Relaxed structures: P-62m NaO(0001) on P-3m1 MgCl2(0001)

2 cells of NaO(0001) on 6 of MgCl2(0001), with [11-20] along [1-100]; the film is strained by +2.5% and +2.5% in the plane and −1.0% along its normal. The learned potential PET-MAD placed the film on the substrate, for up to three pairs of terminations. DFT then relaxed up to 6 Å on each side of the interface, with the rest of the substrate held and the rest of the film rigid, and the same atoms of each slab alone.

The strained slab of P-62m NaO(0001) alone (60 Na and 60 O atoms), relaxed in r2SCAN+rVV10:
120
Lattice="0 6.261 0 -10.8443 0 0 0 0 38.4" pbc="T T F"
O -2.524 3.04 7.37
Na -1.72 1.067 7.477
Na -3.742 4.644 8.137
Na -0.753 3.962 8.352
O -0.487 6.117 8.829
O -2.639 2.776 8.887
O -1.984 5.879 9.09
O -5.026 5.536 9.737
O -9.966 2.967 9.807
Na -3.96 1.253 9.987
Na -1.101 1.502 10.275
Na -8.412 1.592 10.579
Na -2.849 4.505 10.627
Na -6.797 4.612 10.637
Na -10.363 5.015 10.609
O -4.795 5.665 11.239
O -10.271 2.72 11.286
O -8.453 5.826 11.786
O -2.98 2.546 11.881
O -6.757 2.663 11.857
O -1.212 5.735 11.991
Na -6.388 0.506 12.574
Na -4.836 3.739 12.591
Na -3.161 0.407 12.668
Na -10.289 0.77 12.69
Na -1.064 3.543 12.693
Na -8.67 3.632 12.678
O -8.419 5.817 13.322
O -3.025 2.58 13.418
O -6.699 2.65 13.392
O -1.183 5.729 13.522
O -10.25 2.622 14.081
O -4.828 5.753 14.081
Na -8.293 1.488 14.848
Na -1.363 1.483 14.847
Na -4.824 1.758 14.847
Na -6.785 4.614 14.847
Na -2.871 4.618 14.848
Na -10.246 4.888 14.847
O -10.249 2.621 15.612
O -4.827 5.751 15.612
O -6.634 2.62 16.252
O -3.018 2.621 16.253
O -8.441 5.752 16.253
O -1.211 5.751 16.252
Na -6.476 0.444 17.026
Na -3.179 0.44 17.025
Na -10.249 0.721 17.026
Na -8.602 3.57 17.025
Na -1.054 3.574 17.026
Na -4.827 3.851 17.026
O -6.635 2.622 17.798
O -3.02 2.62 17.798
O -8.442 5.751 17.798
O -1.213 5.752 17.798
O -10.25 2.622 18.438
O -4.828 5.753 18.438
Na -8.293 1.488 19.204
Na -1.363 1.483 19.204
Na -4.824 1.758 19.203
Na -6.785 4.614 19.204
Na -2.871 4.618 19.204
Na -10.246 4.888 19.203
O -10.249 2.621 19.968
O -4.827 5.751 19.968
O -6.634 2.62 20.609
O -3.018 2.621 20.61
O -8.441 5.752 20.61
O -1.211 5.751 20.609
Na -6.476 0.444 21.383
Na -3.179 0.44 21.382
Na -10.249 0.721 21.382
Na -8.602 3.57 21.382
Na -1.054 3.574 21.383
Na -4.827 3.851 21.382
O -6.635 2.622 22.154
O -3.02 2.62 22.154
O -8.442 5.751 22.154
O -1.213 5.752 22.154
O -10.25 2.622 22.794
O -4.828 5.753 22.794
Na -8.293 1.488 23.56
Na -1.363 1.483 23.56
Na -4.824 1.758 23.56
Na -6.785 4.614 23.56
Na -2.871 4.618 23.56
Na -10.246 4.888 23.56
O -10.249 2.621 24.325
O -4.827 5.751 24.325
O -6.605 2.599 24.884
O -8.442 5.713 24.994
O -1.275 5.773 25.026
O -2.997 2.677 25.088
Na -6.481 0.424 25.7
Na -3.241 0.489 25.73
Na -8.577 3.543 25.738
Na -4.859 3.893 25.704
Na -10.259 0.602 25.821
Na -0.967 3.627 25.832
O -6.625 2.613 26.415
O -8.394 5.676 26.53
O -3.027 2.691 26.626
O -1.329 5.782 26.561
O -4.852 5.849 27.127
O -10.217 2.519 27.18
Na -8.251 1.382 27.749
Na -1.402 1.472 27.763
Na -4.92 1.89 27.784
Na -2.98 4.709 27.823
Na -6.545 4.634 28.093
Na -9.417 4.406 28.421
O -4.524 6.104 28.604
O -10.531 2.463 28.676
O -7.467 2.795 29.287
O -5.96 2.985 29.541
O -8.066 5.94 29.49
Na -6.177 0.837 30.038
Na -9.196 1.54 30.23
Na -7.144 4.225 30.896
O -7.972 6.193 31.011
